Relaxed structures from a DFT study of these cases:
- a Si dangling bond (backed by two Ge and one O) with added O near the interface of HfO2/SiO2 on Si0.75Ge0.25(001) strained to Si
- a Si dangling bond (backed by two Ge and one O) near the interface of HfO2/SiO2 on Si0.75Ge0.25(001) strained to Si

They can include metastable forms and reference structures, such as a clean host or a free molecule. Learned potentials proposed many of the starting structures, and made any amorphous part.

A periodic cell (Ge22H3Hf33O131Si100, charge -1), relaxed in r2SCAN:
289
Lattice="10.8885 0 0 0 10.8885 0 1.0626 -0.3853 38.1647" pbc="T T T"
Si 4.085 9.441 0.013
O 2.81 2.795 0.081
O 8.319 8.113 0.127
Si 4.032 3.869 0.229
Si 9.464 9.264 0.214
Si 1.589 1.742 0.333
Si 1.988 7.064 0.303
Si 7.177 6.992 0.41
Si 7.5 1.806 0.498
Si 9.127 3.58 0.501
Ge 2.848 0.017 1.455
Si 0.233 8.136 1.512
Ge 5.517 8.226 1.535
Si 8.496 0.045 1.643
Si 5.658 2.763 1.603
Si 3.068 5.516 1.647
Ge 8.281 5.399 1.739
Ge 0.057 2.755 1.762
Si 4.26 1.35 2.902
Si 1.532 9.54 2.941
Ge 6.977 9.588 2.931
Ge 1.549 4.212 2.991
Si 9.792 6.791 2.965
Si 6.899 4.085 3.129
Si 4.353 6.833 3.082
Si 9.759 1.29 3.171
Si 5.596 0.036 4.346
Ge 2.925 2.727 4.339
Si 2.908 8.203 4.345
Ge 8.377 8.165 4.333
Si 8.334 2.709 4.42
Si 0.193 5.507 4.429
Si 5.636 5.477 4.5
Si 0.258 10.837 4.455
Si 6.958 1.359 5.736
Si 1.562 6.859 5.738
Si 1.579 1.367 5.792
Si 4.246 4.104 5.768
Si 9.723 4.094 5.771
Si 7.03 6.829 5.814
Si 4.275 9.548 5.753
Si 9.728 9.52 5.756
Ge 8.343 0.001 7.123
Si 0.199 2.73 7.15
Ge 5.599 2.716 7.13
Ge 2.895 5.481 7.147
Si 2.957 0.042 7.154
Si 8.399 5.473 7.162
Ge 11.057 8.148 7.154
Si 5.644 8.194 7.154
Si 9.723 1.368 8.515
Si 1.533 4.105 8.539
Ge 6.987 4.117 8.529
Si 4.304 6.818 8.534
Ge 1.557 9.567 8.53
Si 4.282 1.37 8.577
Si 9.715 6.799 8.589
Si 6.997 9.534 8.552
Si 5.68 0.027 9.926
Si 11.025 0.001 9.902
Ge 8.346 2.699 9.941
Si 2.937 2.792 9.893
Si 11.085 5.446 9.943
Si 5.62 5.466 9.935
Ge 2.949 8.173 9.946
Si 8.35 8.182 9.935
Si 1.54 1.395 11.127
Si 9.691 4.111 11.279
Si 1.551 6.804 11.323
Si 6.973 6.826 11.282
Si 9.685 9.542 11.347
Si 4.36 9.56 11.281
Si 6.991 1.341 11.391
Si 4.298 4.112 11.351
Ge 2.945 0.104 12.505
Ge 11.045 2.657 12.545
Si 2.965 5.53 12.702
Ge 8.321 5.472 12.69
Ge 5.669 8.186 12.745
Si 11.084 8.177 12.679
Si 8.326 -0.026 12.795
Si 5.649 2.729 12.758
Ge 1.552 4.068 13.888
Si 1.633 9.592 13.877
Si 4.275 1.328 14.075
Si 9.757 1.315 14.068
Si 9.731 6.844 14.078
Si 6.973 4.097 14.161
Si 4.226 6.905 14.188
Ge 7.023 9.519 14.348
Si 2.63 2.497 15.234
Si 10.905 5.207 15.234
Si 0.534 0.172 15.302
Si 8.699 2.964 15.325
Si 3.247 8.765 15.355
Si 5.042 10.413 15.4
Si 5.83 5.752 15.451
Si 8.242 7.828 15.628
O 1.558 1.371 15.752
O 9.804 4.097 15.809
O 7.052 6.745 15.898
H 0.781 5.817 16.343
O 3.06 3.293 16.586
O 8.163 2.19 16.667
O 11.176 10.244 16.714
H 5.278 -0.043 16.809
O 2.464 8.647 16.83
O 5.111 5.398 16.876
O 8.889 8.066 17.129
Si 1.264 9.36 17.684
Si 2.588 3.372 18.129
O 6.466 3.54 18.067
Si 7.853 2.708 18.168
O 1.063 3.967 18.242
O 10.025 5.902 18.175
Si 5.308 4.647 18.283
Si 9.778 7.493 18.367
O 11.211 8.245 18.385
O 9.221 3.458 18.66
O 2.677 1.896 18.759
O 3.82 4.214 18.801
Si 10.497 4.48 18.817
O 1.949 10.259 18.845
O 7.452 1.488 19.128
O 5.942 5.573 19.455
Si 2.057 0.748 19.695
O 8.999 7.737 19.799
O 11.444 1.268 20.062
O 6.658 10.066 20.153
Si 7.524 0.542 20.423
O 10.724 4.722 20.389
O 9.118 0.249 20.616
O 2.919 0.56 21.045
Si 6.386 5.184 20.968
Si 10.382 1.026 21.23
O 7.83 4.523 21.237
Si 9.194 7.986 21.394
Hf 5.995 8.794 21.485
O 5.282 4.153 21.598
O 6.387 6.656 21.673
O 7.064 1.211 21.812
O 3.246 5.749 21.827
O 10.368 8.945 21.753
Hf 9.714 4.456 21.999
O 4.142 8.221 22.03
O 10.026 2.411 22.071
O 9.318 6.573 22.243
O 7.857 8.568 22.225
O 2.854 3.131 22.331
O 1.546 7.687 22.318
Si 3.886 4.358 22.356
O 11.035 0.271 22.51
Si 3.011 7.178 22.533
O 5.385 10.271 22.746
Hf 3.148 1.023 22.957
O 11.291 4.804 23.311
Hf 0.69 9.225 23.295
Hf 7.582 6.633 23.502
O 2.582 9.944 23.455
Hf 6.577 0.842 23.706
O 4.901 1.95 23.751
O 1.588 1.803 23.897
O 3.837 4.596 24.012
O 6.469 5.004 23.978
Hf 10.433 1.528 24.136
O 8.859 4.857 24.114
O 8.407 1.97 24.171
O 3.348 7.204 24.207
O 5.878 7.613 24.199
Hf 1.845 3.818 24.341
Hf 4.435 9.19 24.3
O 11.461 7.818 24.827
Hf 10.428 6.022 24.904
O 10.635 10.588 24.903
O 8.73 7.445 24.955
Hf 5.04 5.916 25.148
O 6.219 10.14 25.061
O 3.715 0.324 25.221
Hf 7.498 3.598 25.177
O 11.001 3.063 25.425
O 1.382 5.471 25.629
O 6.58 1.664 25.71
Hf 4.542 2.185 25.893
O 2.718 2.999 26.061
O 5.584 4.002 26.085
Hf 2.156 7.306 26.178
O 3.717 8.762 26.198
O 6.7 6.26 26.482
O 3.759 6.014 26.667
O 8.599 9.759 26.69
O 9.794 5.986 26.775
Hf 6.812 -0.259 26.933
O 1.457 0.762 27.009
Hf 8.298 7.576 26.957
O 1.282 9.108 27.034
Hf 10.519 10.406 26.963
O 7.996 3.749 27.063
Hf 3.018 10.46 27.08
O 9.923 1.44 27.194
Hf 0.941 2.701 27.333
O 4.695 0.869 27.514
O 6.493 8.803 27.728
Hf 6.512 4.904 28.058
O 1.95 6.895 28.232
O 9.973 7.938 28.185
O 7.268 1.123 28.355
O 10.391 3.905 28.359
Hf 8.878 2.485 28.544
O 2.246 3.781 28.478
O 4.91 3.653 28.608
Hf 3.382 5.46 28.66
O 8.024 6.164 28.706
Hf 9.957 5.843 28.925
O 5.227 6.375 29.008
O 2.776 9.71 29.036
O 10.623 10.324 29.038
Hf 0.837 8.501 29.149
Hf 5.601 1.868 29.379
O 0.929 1.858 29.497
O 7.305 3.464 29.563
Hf 5.76 8.316 29.568
O 5.415 10.479 29.826
O 3.727 1.498 30.05
O 11.078 6.924 30.271
O 9.289 1.878 30.429
Hf 2.357 2.962 30.367
O 2.904 5.106 30.537
O 7.38 8.171 30.53
Hf 3.613 10.351 30.698
Hf 10.905 0.481 30.753
O 9.542 4.67 30.884
O 4.408 8.467 31.065
O 0.919 9.352 31.05
O 5.846 2.504 31.394
Hf 7.932 3.24 31.566
O 1.944 0.85 31.757
O 1.052 3.681 31.806
Si 10.576 4.5 32.11
Si 7.712 8.383 32.102
O 3.499 3.375 32.222
O 7.059 4.922 32.223
Hf 11.172 7.863 32.323
O 9.879 0.083 32.428
O 2.401 7.212 32.434
O 9.178 7.827 32.352
O 7.468 9.936 32.443
Hf 2.521 5.186 32.631
Si 4.827 2.594 32.674
O 7.798 1.682 32.758
O 11.237 5.807 32.776
O 6.502 7.575 32.918
O 3.195 9.828 32.862
O 4.256 1.102 33.015
Si 8.402 0.227 33.077
O 4.713 5.94 33.105
Si 2.742 0.469 33.154
O 9.736 3.579 33.19
Hf 4.053 7.955 33.182
Si 6.365 5.924 33.253
O 5.426 3.315 34.002
O 11.184 8.709 34.105
O 1.908 0.776 34.46
O 2.418 5.16 34.584
O 8.259 0.039 34.688
O 7.17 5.808 34.66
Si 9.954 3.409 34.867
O 3.375 7.563 34.988
O 11.489 2.874 35.19
O 8.763 2.472 35.369
O 9.619 4.892 35.397
O 9.239 7.446 35.386
O 3.476 2.53 35.465
Si 5.106 2.784 35.538
Si 10.732 8.116 35.535
Si 1.941 1.958 35.587
Si 8.472 6.038 35.622
Si 2.402 6.402 35.623
Si 7.786 1.194 35.718
O 6.197 1.576 35.654
O 11.783 6.935 35.874
O 5.423 3.788 36.784
O 10.806 9.188 36.778
O 5.819 9.65 36.92
O 1.833 1.278 37.047
O 2.804 5.829 37.088
O 7.876 5.942 37.123
O 8.182 0.781 37.209
H 10.678 3.617 37.338
O 3.968 7.916 37.971

A periodic cell (Ge22H3Hf33O131Si100, charge -1), relaxed in r2SCAN:
289
Lattice="10.8885 0 0 0 10.8885 0 1.0626 -0.3853 38.1647" pbc="T T T"
O 2.792 2.856 0.097
O 8.319 8.043 0.138
Si 9.446 9.217 0.141
Si 4.243 9.535 0.114
Si 4.07 3.875 0.197
Si 2.17 7.181 0.211
Si 1.589 1.776 0.287
Si 7.43 1.858 0.402
Si 9.14 3.58 0.408
Si 7.202 6.896 0.388
Ge 2.904 0.104 1.441
Si 0.315 8.171 1.399
Si 8.491 0.072 1.507
Ge 5.616 8.212 1.544
Si 5.69 2.829 1.635
Si 3.132 5.576 1.589
Ge 0.055 2.773 1.716
Ge 8.344 5.371 1.734
Si 4.311 1.404 2.911
Ge 1.574 4.258 2.913
Si 9.872 6.815 2.89
Si 1.575 9.564 2.878
Ge 7.045 9.634 2.898
Si 9.745 1.3 3.092
Si 6.941 4.122 3.147
Si 4.376 6.862 3.071
Si 5.639 0.056 4.324
Ge 2.942 2.783 4.3
Si 2.932 8.238 4.318
Ge 8.448 8.19 4.274
Si 0.281 -0.014 4.38
Si 8.362 2.717 4.4
Si 0.234 5.534 4.386
Si 5.681 5.53 4.491
Si 1.597 1.403 5.739
Si 6.992 1.378 5.722
Si 4.278 4.143 5.737
Si 9.76 4.118 5.731
Si 1.593 6.882 5.71
Si 9.779 9.547 5.712
Si 4.307 9.576 5.726
Si 7.085 6.878 5.782
Ge 8.386 0.018 7.094
Si 2.979 0.077 7.111
Ge 5.626 2.744 7.101
Si 0.229 2.758 7.118
Ge 2.929 5.511 7.124
Si 8.436 5.499 7.127
Ge 0.203 8.174 7.125
Si 5.684 8.227 7.127
Si 4.304 1.399 8.545
Si 9.756 1.395 8.488
Si 1.563 4.131 8.511
Ge 7.017 4.147 8.498
Si 4.341 6.847 8.509
Ge 1.589 9.597 8.499
Si 7.033 9.562 8.529
Si 9.746 6.825 8.561
Si 11.055 0.027 9.877
Si 5.706 0.056 9.896
Ge 8.374 2.725 9.913
Si 2.962 2.818 9.87
Si 5.651 5.492 9.912
Si 11.113 5.471 9.917
Ge 2.981 8.203 9.919
Si 8.378 8.203 9.913
Si 1.567 1.421 11.107
Si 4.325 4.138 11.329
Si 9.717 4.136 11.257
Si 1.58 6.829 11.295
Si 7.002 6.848 11.264
Si 4.39 9.587 11.258
Si 9.713 9.565 11.322
Si 7.014 1.369 11.366
Ge 2.972 0.129 12.485
Ge 11.068 2.681 12.527
Si 5.673 2.753 12.739
Ge 8.346 5.491 12.676
Si 2.99 5.555 12.681
Ge 5.694 8.209 12.725
Si 11.11 8.197 12.655
Si 8.348 -0.004 12.769
Ge 1.576 4.094 13.871
Si 1.658 9.613 13.851
Si 9.775 1.337 14.047
Si 4.297 1.354 14.058
Si 6.994 4.117 14.149
Si 9.756 6.867 14.062
Si 4.249 6.929 14.171
Ge 7.049 9.54 14.328
Si 2.648 2.521 15.223
Si 10.925 5.226 15.222
Si 0.551 0.187 15.278
Si 8.715 2.976 15.319
Si 3.267 8.791 15.338
Si 5.847 5.772 15.442
Si 5.067 10.438 15.379
Si 8.266 7.849 15.617
O 1.575 1.387 15.715
O 9.823 4.114 15.782
O 7.072 6.768 15.868
H 0.8 5.834 16.333
O 3.059 3.307 16.58
O 8.185 2.2 16.658
O 11.193 10.258 16.684
H 5.307 -0.019 16.786
O 2.482 8.676 16.808
O 5.128 5.422 16.864
O 8.908 8.085 17.113
Si 1.28 9.384 17.67
O 6.473 3.549 18.025
Si 2.589 3.391 18.129
Si 7.861 2.72 18.162
O 1.067 3.994 18.233
O 10.037 5.923 18.164
Si 5.323 4.659 18.273
Si 9.793 7.514 18.364
O 11.228 8.263 18.359
O 9.226 3.481 18.641
O 2.667 1.918 18.761
O 3.831 4.231 18.781
Si 10.501 4.502 18.821
O 1.959 10.288 18.824
O 7.452 1.509 19.127
O 5.963 5.573 19.444
Si 2.054 0.766 19.702
O 9.016 7.77 19.788
O 11.435 1.268 20.063
O 6.643 10.089 20.157
Si 7.513 0.561 20.43
O 10.722 4.738 20.389
O 9.108 0.268 20.62
O 2.917 0.573 21.045
Si 6.39 5.199 20.97
Si 10.374 1.039 21.24
O 7.83 4.53 21.232
Si 9.196 8.009 21.392
Hf 5.984 8.816 21.503
O 5.275 4.175 21.59
O 6.39 6.676 21.66
O 7.049 1.233 21.814
O 3.238 5.766 21.829
O 10.373 8.96 21.757
Hf 9.713 4.472 22.011
O 4.129 8.233 22.005
O 10.025 2.43 22.068
O 9.31 6.589 22.224
O 7.858 8.591 22.216
O 2.856 3.143 22.328
O 1.537 7.698 22.337
Si 3.882 4.376 22.358
O 11.022 0.285 22.521
Si 3.007 7.196 22.538
O 5.369 10.293 22.758
Hf 3.147 1.038 22.966
O 11.293 4.823 23.313
Hf 0.685 9.24 23.316
Hf 7.583 6.656 23.501
O 2.578 9.958 23.458
Hf 6.571 0.861 23.717
O 4.892 1.964 23.762
O 1.585 1.818 23.896
O 3.833 4.615 24.012
O 6.469 5.027 23.967
O 8.86 4.876 24.106
Hf 10.43 1.536 24.156
O 8.405 1.984 24.17
O 3.354 7.227 24.211
O 5.877 7.64 24.185
Hf 4.424 9.215 24.323
Hf 1.843 3.832 24.35
O 11.466 7.833 24.847
Hf 10.43 6.039 24.911
O 8.738 7.466 24.943
O 10.644 10.602 24.921
Hf 5.04 5.934 25.145
O 6.213 10.158 25.069
O 3.703 0.335 25.234
Hf 7.496 3.617 25.18
O 10.999 3.081 25.427
O 1.381 5.485 25.64
O 6.577 1.682 25.712
Hf 4.537 2.201 25.909
O 2.714 3.014 26.065
O 5.584 4.019 26.064
Hf 2.157 7.316 26.209
O 3.714 8.777 26.22
O 6.706 6.271 26.466
O 3.765 6.021 26.676
O 8.6 9.779 26.685
O 9.777 5.998 26.772
Hf 6.809 -0.251 26.944
Hf 8.299 7.595 26.95
O 1.455 0.779 27.03
Hf 10.511 10.432 27.004
O 7.996 3.765 27.063
O 1.277 9.123 27.06
Hf 3.006 10.471 27.108
O 9.915 1.466 27.195
Hf 0.924 2.715 27.343
O 4.7 0.873 27.515
O 6.519 8.794 27.724
Hf 6.509 4.918 28.054
O 9.968 7.945 28.193
O 7.273 1.141 28.342
O 10.382 3.922 28.341
O 1.964 6.909 28.257
O 2.234 3.775 28.494
Hf 8.878 2.503 28.569
O 4.899 3.649 28.553
Hf 3.383 5.457 28.675
O 7.999 6.213 28.711
Hf 9.935 5.85 28.931
O 5.236 6.367 29.023
O 2.73 9.743 29.077
O 10.585 10.34 29.06
Hf 11.694 8.528 29.174
Hf 5.609 1.9 29.354
O 0.865 1.863 29.537
O 7.276 3.469 29.549
Hf 5.842 8.311 29.583
O 5.44 10.46 29.787
O 3.734 1.486 30.026
O 11.086 6.902 30.268
Hf 2.337 2.909 30.363
O 9.219 1.873 30.457
O 2.96 5.04 30.556
O 7.418 8.32 30.614
Hf 3.663 10.366 30.685
O 9.544 4.686 30.814
Hf 10.82 0.468 30.874
O 4.429 8.454 31.022
O 11.667 9.34 31.093
O 5.804 2.522 31.37
Hf 7.901 3.178 31.601
O 1.913 0.834 31.752
O 1.046 3.662 31.783
Si 10.557 4.476 32.042
O 7.096 4.921 32.229
Si 7.766 8.495 32.201
O 3.476 3.298 32.299
Hf 11.13 7.783 32.303
O 2.396 7.147 32.381
O 9.162 7.736 32.396
O 9.884 0.25 32.594
Hf 2.504 5.123 32.615
O 7.704 10.016 32.617
Si 4.824 2.505 32.681
O 7.64 1.701 32.831
O 11.22 5.738 32.792
O 3.139 9.76 32.805
O 4.252 0.987 32.922
O 6.511 7.607 32.94
Si 2.717 0.402 33.121
O 9.691 3.517 33.052
O 4.741 5.911 33.059
Hf 4.064 7.903 33.062
Si 6.388 5.941 33.227
Si 8.45 0.449 33.522
O 5.442 3.084 34.073
O 11.173 8.521 34.133
O 1.966 0.706 34.477
Si 9.906 2.97 34.649
O 2.493 5.194 34.569
O 9.295 1.519 34.706
O 7.099 5.762 34.683
O 7.566 -0.196 34.876
O 3.457 7.625 34.939
O 11.5 2.87 35.116
O 9.189 4.229 35.428
O 9.417 6.943 35.395
Si 1.883 1.935 35.545
O 3.313 2.687 35.469
Si 10.761 7.879 35.536
Si 4.937 2.662 35.576
Si 8.426 5.671 35.617
Si 2.553 6.431 35.587
O 5.481 1.17 35.903
O 1.058 6.897 36.015
Si 6.777 0.209 36.195
O 5.484 3.669 36.749
O 10.679 9.057 36.691
O 1.831 1.25 37.024
O 3.092 5.894 37.029
O 6.127 9.807 37.019
O 7.79 0.996 37.182
O 7.873 5.778 37.15
H 10.728 3.677 37.282
O 4.168 8.051 37.853

A periodic cell (Ge22H3Hf33O131Si100, net moment 1 μB), relaxed in r2SCAN:
289
Lattice="10.8885 0 0 0 10.8885 0 1.0626 -0.3853 38.1647" pbc="T T T"
Si 4.096 9.439 0.039
O 2.823 2.783 0.106
Si 4.041 3.868 0.217
O 8.316 8.123 0.151
Si 9.468 9.272 0.198
Si 1.592 1.744 0.314
Si 1.992 7.06 0.29
Si 7.183 6.994 0.389
Si 7.505 1.805 0.478
Si 9.137 3.579 0.483
Ge 2.843 0.024 1.51
Si 0.238 8.14 1.5
Si 8.502 0.052 1.638
Si 5.669 2.767 1.597
Si 3.067 5.513 1.64
Ge 5.539 8.217 1.589
Ge 8.29 5.392 1.748
Ge 0.057 2.756 1.778
Si 4.28 1.361 2.91
Ge 6.992 9.605 2.942
Ge 1.557 4.212 2.986
Si 9.798 6.798 2.953
Si 1.52 9.527 2.956
Si 6.898 4.084 3.131
Si 4.335 6.822 3.094
Si 9.754 1.289 3.177
Ge 8.387 8.162 4.349
Si 5.603 0.042 4.369
Ge 2.926 2.731 4.356
Si 8.332 2.711 4.432
Si 0.186 5.502 4.434
Si 2.9 8.2 4.365
Si 5.639 5.476 4.508
Si 0.255 10.842 4.467
Si 1.556 6.849 5.748
Si 1.58 1.366 5.801
Si 6.964 1.363 5.753
Si 4.252 4.105 5.779
Si 9.722 4.093 5.778
Si 7.03 6.828 5.82
Si 4.274 9.548 5.762
Si 9.732 9.521 5.769
Ge 8.346 0.001 7.141
Ge 5.602 2.717 7.148
Si 2.957 0.041 7.167
Si 0.2 2.731 7.161
Ge 2.894 5.477 7.162
Si 8.399 5.471 7.174
Ge 11.058 8.144 7.17
Si 5.646 8.194 7.165
Si 9.726 1.369 8.527
Ge 6.989 4.118 8.542
Si 4.306 6.817 8.543
Ge 1.559 9.565 8.54
Si 4.282 1.369 8.588
Si 1.532 4.102 8.55
Si 9.713 6.797 8.6
Si 6.998 9.532 8.563
Si 5.68 0.026 9.937
Si 11.026 0 9.915
Si 2.937 2.79 9.906
Si 5.621 5.467 9.949
Si 8.35 8.181 9.948
Ge 8.348 2.697 9.956
Si 11.084 5.444 9.954
Ge 2.951 8.171 9.958
Si 1.542 1.393 11.137
Si 9.691 4.11 11.291
Si 1.551 6.803 11.331
Si 6.975 6.825 11.293
Si 4.362 9.558 11.29
Si 6.99 1.339 11.401
Si 4.298 4.11 11.362
Si 9.684 9.541 11.356
Ge 2.946 0.101 12.515
Ge 11.046 2.654 12.555
Si 2.965 5.529 12.71
Ge 8.321 5.469 12.704
Si 11.084 8.176 12.687
Si 8.325 -0.029 12.805
Si 5.65 2.727 12.769
Ge 5.671 8.186 12.756
Ge 1.552 4.068 13.894
Si 1.633 9.59 13.882
Si 4.276 1.326 14.083
Si 9.756 1.313 14.074
Si 9.733 6.843 14.085
Si 6.972 4.095 14.172
Si 4.224 6.905 14.193
Ge 7.023 9.518 14.358
Si 2.63 2.497 15.242
Si 10.908 5.206 15.244
Si 0.533 0.168 15.31
Si 8.699 2.96 15.334
Si 3.244 8.763 15.363
Si 5.041 10.413 15.41
Si 5.826 5.751 15.46
Si 8.243 7.826 15.637
O 1.557 1.369 15.748
O 9.805 4.095 15.805
O 7.052 6.744 15.891
H 0.789 5.817 16.347
O 3.059 3.297 16.586
O 8.166 2.182 16.669
O 11.175 10.236 16.713
H 5.279 -0.042 16.816
O 2.459 8.641 16.83
O 5.102 5.405 16.878
O 8.89 8.065 17.13
Si 1.262 9.355 17.691
O 6.467 3.546 18.043
Si 2.586 3.371 18.133
Si 7.85 2.708 18.17
O 1.061 3.966 18.236
O 10.024 5.898 18.163
Si 5.307 4.646 18.285
Si 9.777 7.486 18.372
O 11.209 8.239 18.386
O 2.676 1.891 18.749
O 9.22 3.457 18.655
O 3.82 4.211 18.8
Si 10.495 4.479 18.817
O 1.951 10.258 18.841
O 7.436 1.495 19.127
O 5.945 5.571 19.451
Si 2.058 0.748 19.694
O 8.994 7.73 19.797
O 11.444 1.268 20.053
O 6.657 10.064 20.144
Si 7.521 0.54 20.418
O 10.723 4.726 20.386
O 9.118 0.252 20.597
O 2.921 0.559 21.039
Si 6.386 5.183 20.966
Si 10.379 1.025 21.22
O 7.829 4.521 21.229
Si 9.192 7.985 21.392
Hf 5.993 8.794 21.481
O 5.281 4.151 21.592
O 6.386 6.656 21.668
O 10.367 8.945 21.741
O 7.066 1.206 21.808
O 3.246 5.747 21.82
Hf 9.711 4.455 21.997
O 4.141 8.22 22.027
O 10.023 2.41 22.061
O 9.317 6.573 22.241
O 7.855 8.569 22.221
O 2.852 3.129 22.323
O 1.544 7.686 22.309
Si 3.885 4.356 22.35
O 11.031 0.271 22.499
Si 3.009 7.176 22.526
O 5.382 10.272 22.74
Hf 3.147 1.023 22.953
O 11.289 4.804 23.304
Hf 0.689 9.224 23.285
O 2.579 9.943 23.449
Hf 7.579 6.633 23.498
Hf 6.575 0.84 23.701
O 4.9 1.951 23.746
O 1.586 1.802 23.89
O 3.836 4.593 24.007
O 6.467 5.002 23.974
Hf 10.431 1.528 24.124
O 8.856 4.855 24.108
O 8.404 1.971 24.165
O 3.344 7.201 24.201
O 5.875 7.611 24.194
Hf 1.842 3.817 24.333
Hf 4.432 9.188 24.291
O 11.458 7.818 24.818
Hf 10.426 6.022 24.895
O 8.728 7.444 24.949
O 10.633 10.589 24.894
Hf 5.036 5.915 25.141
O 6.216 10.138 25.054
O 3.712 0.326 25.214
Hf 7.497 3.597 25.17
O 10.997 3.063 25.417
O 1.378 5.47 25.623
O 6.578 1.662 25.706
Hf 4.539 2.188 25.884
O 2.714 2.999 26.056
O 5.582 4.003 26.084
Hf 2.152 7.306 26.169
O 3.712 8.761 26.19
O 6.696 6.262 26.477
O 3.756 6.014 26.663
O 8.598 9.758 26.683
O 9.789 5.985 26.768
Hf 6.812 -0.26 26.923
Hf 8.295 7.575 26.947
O 1.453 0.763 27.005
O 1.277 9.108 27.026
Hf 10.517 10.408 26.951
O 7.993 3.748 27.059
Hf 3.016 10.462 27.067
O 9.921 1.441 27.188
Hf 0.937 2.703 27.319
O 4.689 0.874 27.509
O 6.492 8.802 27.721
Hf 6.506 4.904 28.049
O 1.94 6.891 28.226
O 9.97 7.934 28.18
O 7.264 1.121 28.349
O 10.387 3.903 28.356
Hf 8.873 2.485 28.533
O 2.24 3.78 28.474
O 4.903 3.653 28.606
Hf 3.376 5.461 28.649
O 8.021 6.16 28.701
Hf 9.954 5.844 28.912
O 5.221 6.375 29.003
O 2.773 9.705 29.025
O 10.619 10.323 29.031
Hf 0.833 8.501 29.136
Hf 5.595 1.867 29.365
O 0.925 1.858 29.498
O 7.298 3.46 29.557
Hf 5.759 8.314 29.556
O 5.407 10.473 29.817
O 3.725 1.495 30.052
O 11.07 6.928 30.272
O 9.281 1.875 30.425
Hf 2.355 2.96 30.357
O 2.9 5.107 30.534
O 7.378 8.174 30.524
Hf 10.899 0.481 30.741
Hf 3.604 10.348 30.683
O 9.536 4.665 30.885
O 0.924 9.353 31.042
O 4.405 8.463 31.06
O 5.846 2.498 31.391
Hf 7.927 3.235 31.55
O 1.942 0.85 31.757
O 1.052 3.683 31.804
Si 10.575 4.499 32.105
Si 7.708 8.389 32.093
O 3.498 3.376 32.22
O 7.062 4.919 32.221
Hf 11.165 7.862 32.3
O 9.878 0.08 32.424
O 2.396 7.212 32.427
O 9.172 7.834 32.358
O 7.46 9.941 32.441
Hf 2.516 5.185 32.614
Si 4.826 2.594 32.666
O 7.802 1.69 32.768
O 11.232 5.808 32.774
O 6.499 7.577 32.913
O 3.2 9.83 32.86
O 4.255 1.11 33.033
Si 8.402 0.23 33.067
Si 2.743 0.469 33.146
O 4.712 5.939 33.1
O 9.745 3.58 33.196
Si 6.363 5.926 33.24
Hf 4.053 7.954 33.152
O 5.426 3.317 33.998
O 11.193 8.704 34.096
O 1.913 0.777 34.46
O 2.417 5.163 34.578
O 8.261 0.039 34.684
O 7.17 5.813 34.655
Si 9.958 3.412 34.859
O 3.385 7.576 34.983
O 11.492 2.879 35.206
O 8.774 2.476 35.385
O 9.62 4.89 35.411
O 9.246 7.447 35.395
O 3.48 2.533 35.485
Si 5.11 2.785 35.525
Si 10.742 8.115 35.52
Si 1.944 1.962 35.575
Si 8.474 6.04 35.604
Si 2.412 6.412 35.602
Si 7.793 1.198 35.704
O 6.202 1.58 35.662
O 11.796 6.947 35.894
O 5.424 3.787 36.782
O 10.801 9.193 36.77
O 1.837 1.279 37.045
O 5.859 9.694 36.991
O 2.826 5.84 37.075
O 7.871 5.954 37.114
O 8.185 0.775 37.2
H 10.712 3.64 37.34
O 3.994 7.918 38.002
